Relaxed crystal structures

Ba2RhC2 (P-3m1), relaxed in r2SCAN:
{"group": "P-3m1", "cell": {"a": 5.058, "c": 5.321}, "sites": [["Ba", "2d", "1/3", "2/3", 0.2706], ["Rh", "1a", 0, 0, 0], ["C", "2c", 0, 0, 0.378]]}

Zr2TaC2 (C2/m), relaxed in r2SCAN:
{"group": "C2/m", "cell": {"a": 5.571, "b": 9.831, "c": 5.554, "beta": 106.11}, "sites": [["Ta", "4i", 0.28, 0, 0.268], ["Zr", "8j", 0.2644, 0.3382, 0.256], ["C", "2b", 0, 0.5, 0], ["C", "2c", 0, 0, 0.5], ["C", "4h", 0, 0.6581, 0.5]]}
